Relaxed surfaces of Al7Cd3B12 (P3m1)

Miller indices refer to the conventional cell with roughly a = 3.0 Å, c = 60.7 Å. A slab's termination, or an adsorbate's site, needn't be the most stable one. Unless it was free, the lattice is the bulk crystal's, which may come from another functional.

A (01-15) slab (70 Al, 120 B and 30 Cd atoms), relaxed in r2SCAN with the first 135 atoms held:
220
Lattice="2.9917 0 0 -1.4958 61.9794 0 0 0 30.7296" pbc="T T F"
Cd 1.496 26.751 11.608
Al 0 47.58 11.571
B 0 55.926 11.554
B 0 13.997 11.684
B 1.496 17.406 11.839
Cd 0 38.339 11.78
B 1.496 42.591 11.755
B 1.496 0.696 11.878
Al 1.496 9.038 11.861
Cd 0 29.673 11.866
B 0 4.07 12.04
B 1.496 49.362 12.074
Al 1.496 57.704 12.057
B 0 52.735 12.236
Al 0 19.221 12.334
Al 0 44.371 12.257
B 0 10.813 12.365
Al 1.496 5.843 12.544
B 1.496 14.184 12.527
B 0 59.48 12.561
B 0 0.876 12.722
Al 1.496 21.535 12.722
Al 1.496 54.513 12.739
B 1.496 46.174 12.755
Al 0 41.13 12.95
B 0 49.549 12.917
B 0 7.624 13.046
Al 0 15.985 13.025
Cd 0 24.172 13.042
Cd 0 32.799 12.964
Al 1.496 2.653 13.226
B 1.496 10.99 13.21
Cd 1.496 35.77 13.212
B 0 56.286 13.243
B 1.496 42.997 13.434
Al 1.496 51.318 13.422
B 1.496 59.66 13.405
B 1.496 17.719 13.538
B 0 46.357 13.599
B 0 4.432 13.728
Al 0 12.776 13.711
B 1.496 7.802 13.891
B 0 53.093 13.926
Al 0 61.439 13.908
Cd 0 27.292 14.141
Al 1.496 48.122 14.105
B 1.496 56.467 14.087
B 1.496 14.538 14.218
Cd 1.496 38.88 14.314
B 0 43.133 14.288
B 0 1.237 14.411
Al 0 9.579 14.394
B 0 17.947 14.372
Cd 1.496 30.215 14.4
B 1.496 4.611 14.573
B 0 49.903 14.607
Al 0 58.245 14.591
Al 1.496 44.913 14.791
B 1.496 53.277 14.769
B 1.496 11.354 14.898
Al 1.496 19.762 14.867
Al 0 6.385 15.077
B 0 14.726 15.061
B 1.496 60.021 15.094
B 1.496 1.417 15.256
Al 0 22.076 15.256
B 0 46.715 15.289
Al 0 55.054 15.273
Cd 1.496 33.34 15.498
Al 1.496 41.672 15.484
B 1.496 50.091 15.45
B 1.496 8.165 15.58
Al 1.496 16.527 15.559
Cd 1.496 24.713 15.576
B 0 11.531 15.744
Cd 0 36.312 15.746
Al 0 3.195 15.759
B 1.496 56.828 15.777
B 0 60.202 15.939
B 0 43.539 15.968
Al 0 51.859 15.956
B 0 18.261 16.072
B 1.496 46.899 16.133
Al 1.496 13.318 16.245
B 1.496 4.973 16.262
Al 0 0.001 16.442
B 0 8.343 16.425
B 1.496 53.635 16.459
Al 0 48.663 16.639
B 0 57.009 16.621
Cd 1.496 27.834 16.675
B 0 15.08 16.751
Cd 0 39.422 16.847
B 1.496 43.674 16.822
B 1.496 1.779 16.945
Al 1.496 10.121 16.928
B 1.496 18.489 16.906
Cd 0 30.756 16.933
B 0 5.153 17.107
B 1.496 50.445 17.141
Al 1.496 58.787 17.124
Al 0 45.454 17.325
B 0 53.818 17.303
B 0 11.896 17.432
Al 0 20.304 17.401
Al 1.496 6.926 17.611
B 1.496 15.267 17.594
B 0 60.563 17.628
B 0 1.959 17.789
Al 1.496 22.618 17.79
B 1.496 47.257 17.822
Al 1.496 55.596 17.806
Cd 0 33.882 18.032
Al 0 42.213 18.017
B 0 50.632 17.984
B 0 8.707 18.114
Al 0 17.068 18.093
Cd 0 25.255 18.109
Al 1.496 3.736 18.293
B 1.496 12.073 18.277
Cd 1.496 36.853 18.28
B 0 57.369 18.31
B 1.496 44.08 18.501
Al 1.496 52.401 18.489
B 1.496 60.743 18.472
B 1.496 18.802 18.605
B 0 47.44 18.666
B 0 5.515 18.796
Al 0 13.859 18.778
Al 1.496 0.542 18.975
B 1.496 8.885 18.959
B 0 54.176 18.993
Cd 0 28.375 19.209
Al 1.496 49.205 19.172
B 1.496 57.55 19.155
Al 0 43.771 7.195
Al 0 40.503 7.833
B 1.496 45.287 7.782
B 1.496 42.139 8.251
B 0 45.441 8.561
Al 0 11.868 8.741
Cd 1.494 38.269 8.739
Al 1.496 47.333 8.8
B 0 42.24 9.146
B 0 52.547 9.211
B 1.496 13.443 9.252
Al 0 8.534 9.421
B 0 48.703 9.603
Cd -0.001 35.972 9.744
Al 1.496 43.984 9.709
B 1.496 52.346 9.677
B 1.496 10.264 9.777
Al 0 54.613 9.777
B 0 13.67 9.993
Al 0 5.323 10.104
B 0 45.678 10.266
Al 1.496 15.59 10.355
Al 1.495 40.679 10.436
B 1.496 49.02 10.354
B 1.496 7.07 10.457
B 0 10.443 10.64
Cd 1.495 33.649 10.626
Al 0 50.774 10.65
Al 0 2.13 10.783
B 1.496 55.767 10.783
B 0 42.485 10.878
B 0 17.065 11.085
B 1.496 45.824 11.093
B 1.496 3.882 11.155
Al 1.496 12.26 11.204
B 0 7.251 11.334
B 1.496 52.541 11.436
Al 1.496 60.941 11.453
B 0 44.139 19.029
B 1.496 15.654 19.287
B 0 18.98 19.424
Cd 1.496 31.238 19.44
B 0 2.28 19.475
Al 0 10.621 19.546
B 1.496 5.651 19.603
Cd 1.496 40.206 19.56
B 0 50.993 19.673
Al 0 59.249 19.829
B 1.496 54.407 19.859
B 1.496 12.436 20.033
B 0 15.943 20.039
Al 1.496 20.723 20.008
Al 0 23.07 20.05
B 1.496 61.023 20.178
B 1.496 2.395 20.295
Al 0 7.324 20.253
B 1.496 51.216 20.419
Al 0 55.954 20.389
B 0 12.565 20.527
B 1.496 9.14 20.74
Al 1.496 17.359 20.779
Cd 0 37.928 20.794
Al 0 52.763 20.945
B 1.496 57.727 20.873
Cd 1.496 35.333 21.007
B 0 61.109 21.007
Al 0 3.896 21.082
B 0 19.202 21.138
B 0 9.244 21.236
B 1.496 5.799 21.399
Cd 0 32.868 21.554
Cd 1.495 27.71 21.711
B 0 57.717 21.66
B 0 5.862 21.887
B 1.496 19.321 21.905
Al 0 0.304 22.111
B 1.496 2.392 22.106
Cd -0.001 25.254 22.181
Al 1.495 22.867 22.394
B 0 2.341 22.604
Cd 1.496 30.445 22.57
Al 0 20.586 22.838
B 0 60.794 22.806
Al 1.496 58.5 22.958
B 1.496 60.522 23.35

A (01-14) slab (70 Al, 120 B and 30 Cd atoms), relaxed in r2SCAN with the first 117 atoms held:
220
Lattice="2.9917 0 0 0 61.4901 0 0 0 29.6545" pbc="T T F"
Al 1.496 2.783 11.546
B 0 59.298 11.521
B 0 7.757 11.572
Cd 0 38.498 11.572
B 1.496 42.748 11.722
Al 0 47.741 11.744
Al 1.496 21.67 11.821
B 1.496 52.715 11.77
B 1.496 11.114 11.874
Al 0 16.112 11.895
B 0 4.54 12.122
B 0 56.08 12.071
Al 1.496 61.054 12.096
Cd 0 24.291 12.249
Al 0 44.506 12.298
B 1.496 49.5 12.32
B 1.496 7.9 12.423
Al 0 12.878 12.448
B 1.496 17.824 12.479
Cd 0 32.914 12.527
B 0 52.864 12.621
Al 1.496 57.835 12.647
B 0 1.32 12.672
Cd 1.496 35.873 12.898
Al 0 41.239 12.856
B 1.496 46.287 12.869
B 1.496 4.685 12.973
Al 0 9.656 12.999
B 1.496 14.617 13.027
B 0 49.652 13.17
Al 1.496 54.619 13.197
B 0 59.589 13.223
B 0 18.017 13.322
B 1.496 43.085 13.417
B 1.496 1.465 13.524
Cd 0 27.364 13.476
Al 0 6.435 13.55
B 1.496 11.408 13.576
B 0 46.435 13.72
Al 1.496 51.399 13.747
B 0 56.37 13.774
B 0 14.77 13.877
Al 1.496 19.81 13.892
Cd 1.496 30.273 13.855
Al 0 3.22 14.1
B 1.496 8.194 14.126
Cd 1.496 38.935 14.126
B 1.496 59.735 14.074
B 0 43.185 14.276
Al 1.496 48.177 14.298
B 0 53.152 14.324
B 0 11.55 14.428
Al 1.496 16.549 14.449
Al 0 22.107 14.375
B 1.496 56.516 14.625
Al 0 0.001 14.65
B 1.496 4.977 14.676
Cd 1.496 24.728 14.803
Al 1.496 44.942 14.851
B 0 49.936 14.874
B 0 8.337 14.977
Al 1.496 13.315 15.002
B 0 18.26 15.033
Cd 1.496 33.351 15.081
B 1.496 1.757 15.226
B 1.496 53.3 15.175
Al 0 58.272 15.201
Al 1.496 41.676 15.41
B 0 46.723 15.423
B 0 5.121 15.527
Cd 0 36.309 15.451
Al 1.496 10.092 15.553
B 0 15.054 15.581
B 1.496 50.089 15.724
Al 0 55.056 15.751
B 1.496 60.026 15.777
B 1.496 18.454 15.876
Cd 1.496 27.8 16.03
B 0 43.522 15.97
B 0 1.902 16.078
Al 1.496 6.872 16.104
B 0 11.845 16.13
B 1.496 46.872 16.274
Al 0 51.835 16.301
B 1.496 56.807 16.327
B 1.496 15.207 16.431
Al 0 20.247 16.445
Cd 0 30.71 16.409
B 0 60.171 16.628
Al 1.496 3.657 16.654
B 0 8.63 16.679
Cd 0 39.372 16.68
B 1.496 43.621 16.83
Al 1.496 22.543 16.929
Al 0 48.614 16.852
B 1.496 53.589 16.878
B 1.496 11.987 16.982
Al 0 16.986 17.003
Al 1.496 0.438 17.204
B 0 5.413 17.229
B 0 56.953 17.178
Cd 0 25.165 17.357
Al 0 45.379 17.405
B 1.496 50.373 17.427
B 1.496 8.774 17.531
Al 0 13.751 17.556
B 1.496 18.697 17.587
Cd 0 33.788 17.635
B 0 53.737 17.728
B 0 2.193 17.78
Al 1.496 58.709 17.754
Cd 1.496 36.746 18.005
Al 0 42.112 17.964
B 1.496 47.16 17.977
B 1.496 5.558 18.081
Al 0 10.529 18.107
B 1.496 15.491 18.135
Al 0 43.927 7.274
Al 0 12.198 7.454
Al 0 40.595 7.815
B 1.496 45.445 7.881
Al 0 8.826 7.977
B 1.496 13.747 8.039
B 1.496 42.26 8.228
B 1.496 10.547 8.399
Al 0 5.598 8.513
Cd 1.496 38.288 8.652
B 0 45.594 8.658
B 0 13.923 8.804
B 1.496 7.322 8.96
Al 1.496 47.442 9.022
Al 0 2.372 9.087
B 0 42.376 9.119
Al 1.496 15.803 9.182
B 0 10.686 9.274
B 1.496 4.103 9.511
B 0 52.5 9.526
Al 0 60.624 9.623
B 0 7.466 9.843
Al 1.496 44.121 9.773
B 0 48.835 9.81
Al 1.496 12.471 9.93
Cd 1.496 33.418 9.896
Cd 0 35.961 9.851
B 0 17.234 9.972
B 1.496 52.441 10.011
B 1.496 0.875 10.059
Cd 0 30.85 10.065
Al 0 57.46 10.151
Al 1.496 40.824 10.34
B 0 4.248 10.39
Al 1.496 9.235 10.422
B 0 45.828 10.369
B 0 14.19 10.515
B 1.496 49.131 10.581
Al 0 54.346 10.65
B 1.496 59.161 10.637
B 1.496 17.522 10.736
B 0 42.629 10.849
B 0 1.024 10.941
Al 0 50.803 10.942
Al 1.496 6.008 10.981
B 0 10.972 11.012
Cd 1.496 28.578 11.21
B 1.496 45.966 11.197
B 1.496 55.876 11.184
B 1.496 14.327 11.347
Al 0 19.277 11.281
B 0 50.464 18.266
B 0 60.418 18.326
B 0 18.782 18.421
Al 1.496 55.363 18.489
B 1.496 2.297 18.59
B 1.496 43.907 18.608
Al 0 7.253 18.745
B 1.496 12.298 18.748
B 0 47.355 18.751
B 0 15.727 18.903
Cd 1.496 31.48 18.894
B 0 57.14 18.9
Al 1.496 52.018 19.032
Al 1.496 20.446 19.115
B 0 43.988 19.09
Al 0 22.727 19.187
B 1.496 60.486 19.153
Al 0 3.899 19.327
B 1.496 9.037 19.306
B 0 12.388 19.26
Cd 1.496 26.751 19.405
Cd 1.496 40.156 19.41
B 0 53.806 19.461
Al 1.496 48.557 19.73
B 0 9.157 19.805
Al 1.496 17.055 19.76
B 1.496 57.141 19.756
B 1.496 5.71 19.869
B 0 50.495 20.002
Al 0 0.395 20.073
Cd 0 29.134 20.129
B 0 18.886 20.151
B 1.496 53.846 20.212
B 1.496 2.326 20.395
B 0 5.783 20.362
Cd 0 37.927 20.533
B 1.496 50.472 20.789
B 0 2.35 20.882
B 1.496 18.965 20.93
Al 0 58.2 20.949
Cd 1.496 35.476 20.962
B 1.496 60.351 20.962
Cd 0 24.921 21.211
Cd 0 33.009 21.209
Al 1.496 22.518 21.516
B 1.496 56.658 21.493
B 0 60.224 21.461
Al 0 54.15 21.741
Al 0 20.217 21.892
Al 0 51.485 22.002
B 0 56.285 21.982
Cd 1.496 30.661 22.243
